Relaxed structures: Bi2Sn3As6

In Bi2Sn3As6, one Sn atom in 9 (site 1 of 3) was replaced by Al or In. All runs used one cell of 33 atoms, in which the atoms and the lattice relaxed.

Bi2Sn3As6 (Cm), relaxed in HSE06:
{"group": "Cm", "cell": {"a": 7.142, "b": 4.12, "c": 19.048, "beta": 97.22}, "sites": [["As", "2a", 0.042, 0.5, 0.6564], ["As", "2a", 0.0881, 0, 0.2643], ["As", "2a", 0.1291, 0.5, 0.897], ["As", "2a", 0.2833, 0, 0.836], ["As", "2a", 0.3124, 0.5, 0.4588], ["As", "2a", 0.3627, 0, 0.08], ["Bi", "2a", 0.1747, 0, 0.5389], ["Bi", "2a", 0.453, 0, 0.3457], ["Sn", "2a", 0.0109, 0, 0.9987], ["Sn", "2a", 0.2353, 0.5, 0.1658], ["Sn", "2a", 0.3981, 0.5, 0.7268]]}

Al substituting for Sn (site 1 of 3) in Bi2Sn3As6 (Cm), 1 in 9, relaxed in PBEsol:
33
Lattice="-6.165 3.5388 0.0219 -0.0178 -7.1085 0.0219 1.9591 1.1311 18.2595" pbc="T T T"
Al -0.162 -0.093 0.04
As -0.052 -4.916 1.357
As -2.064 -1.191 1.394
As -4.284 2.413 1.357
Sn -4.123 -2.38 3.076
Sn -0.036 -2.386 3.051
Sn -2.084 1.162 3.051
As -0.052 -0.03 4.749
As -2.118 -3.59 4.783
As -4.168 -0.039 4.783
Bi 0.013 -4.729 6.412
Bi -2.034 -1.174 6.4
Bi -4.089 2.375 6.412
As -0.043 -2.392 8.345
As -2.093 1.158 8.345
As -4.157 -2.4 8.354
Bi 0.04 0.023 9.925
Bi -2.034 -3.54 9.957
Bi -4.083 0.009 9.957
As -0.077 -4.783 11.945
As -4.181 2.325 11.945
As -2.096 -1.21 11.961
Sn -4.08 -2.356 13.388
Sn 0.014 -2.391 13.354
Sn -2.063 1.207 13.354
As -0.217 -0.125 15.223
As -2.305 -3.638 15.266
As -4.303 -0.177 15.266
As -2.142 -1.237 16.427
As 0.157 -4.934 16.554
As -4.194 2.603 16.554
Sn -0.209 -2.525 18.199
Sn -2.292 1.082 18.199

Al substituting for Sn (site 1 of 3) in Bi2Sn3As6 (Cm), 1 in 9, relaxed in HSE06:
33
Lattice="-6.1982 3.5728 0.0293 -0.005 -7.1541 0.0293 1.9348 1.1171 18.6985" pbc="T T T"
Al -0.239 -0.138 0.065
As -0.064 -4.973 1.412
As -4.338 2.431 1.412
As -2.091 -1.208 1.452
Sn -0.125 -2.446 3.039
Sn -2.181 1.115 3.039
Sn -4.248 -2.453 3.108
As -2.111 -3.601 4.944
As -4.174 -0.028 4.944
As -0.045 -0.026 4.914
Bi -0.029 -4.778 6.463
Bi -2.096 -1.21 6.46
Bi -4.153 2.364 6.463
As -4.126 -2.382 8.618
As 0.007 -2.377 8.605
As -2.055 1.194 8.605
Bi -2.037 -3.557 10.121
Bi -4.099 0.014 10.121
Bi 0.05 0.029 10.097
As -0.009 -4.779 12.338
As -4.143 2.382 12.338
As -2.032 -1.173 12.354
Sn 0.061 -2.381 13.674
Sn -4.051 -2.339 13.659
Sn -2.031 1.243 13.674
As -2.438 -3.608 15.681
As -4.344 -0.308 15.681
As -0.242 -0.14 15.659
As -2.164 -1.249 16.82
As 0.184 -5.026 16.992
As -4.261 2.672 16.992
Sn -0.306 -2.609 18.65
Sn -2.413 1.039 18.65

In substituting for Sn (site 1 of 3) in Bi2Sn3As6 (Cm), 1 in 9, relaxed in PBEsol:
33
Lattice="-6.1426 3.5379 0.0021 -0.0074 -7.0886 0.0021 2.0407 1.1782 18.5721" pbc="T T T"
As -0.009 -4.714 1.494
As -2.07 -1.195 1.5
As -4.087 2.349 1.494
Sn -4.087 -2.359 3.1
Sn -0.004 -2.378 3.097
Sn -2.061 1.185 3.097
As -2.058 -3.549 4.883
As -4.103 -0.007 4.883
As -0.005 -0.003 4.888
Bi 0.003 -4.73 6.493
Bi -2.037 -1.176 6.492
Bi -4.094 2.368 6.493
As -4.104 -2.37 8.499
As -0.006 -2.364 8.498
As -2.05 1.177 8.498
Bi -2.043 -3.543 10.077
Bi -4.09 0.002 10.077
Bi 0.007 0.004 10.076
As -0.012 -4.728 12.142
As -2.055 -1.186 12.143
As -4.1 2.353 12.142
Sn -4.096 -2.365 13.541
Sn 0.002 -2.36 13.534
Sn -2.043 1.181 13.534
As -2.073 -3.567 15.476
As -4.126 -0.012 15.476
As -0.033 -0.019 15.472
As 0.009 -4.738 16.663
As -2.069 -1.195 16.659
As -4.099 2.377 16.663
Sn -0.028 -2.377 18.517
Sn -2.072 1.165 18.517
In 2.027 1.17 18.487

In substituting for Sn (site 1 of 3) in Bi2Sn3As6 (Cm), 1 in 9, relaxed in HSE06:
33
Lattice="-6.1729 3.5459 0.0103 -0.0156 -7.1188 0.0103 2.0166 1.1643 19.0288" pbc="T T T"
As -0.061 -4.766 1.538
As -4.158 2.33 1.538
As -2.135 -1.233 1.563
Sn -4.206 -2.428 3.086
Sn -0.127 -2.446 3.091
Sn -2.182 1.113 3.091
As -2.068 -3.563 5.048
As -4.12 -0.009 5.048
As 0.004 0.002 5.045
Bi -0.018 -4.756 6.567
Bi -2.063 -1.191 6.562
Bi -4.127 2.363 6.567
As -4.069 -2.349 8.78
As 0.054 -2.336 8.771
As -1.996 1.215 8.771
Bi -1.999 -3.526 10.278
Bi -4.053 0.032 10.278
Bi 0.067 0.039 10.274
As 0.051 -4.706 12.547
As -4.05 2.398 12.547
As -2.004 -1.157 12.563
Sn -4.038 -2.331 13.888
Sn 0.096 -2.316 13.865
Sn -1.958 1.241 13.865
As -2.217 -3.688 15.915
As -4.302 -0.076 15.915
As -0.167 -0.096 15.907
As -0.018 -4.753 17.094
As -2.081 -1.201 17.09
As -4.126 2.361 17.094
In 1.864 1.076 18.931
Sn -0.229 -2.5 18.967
Sn -2.28 1.052 18.967
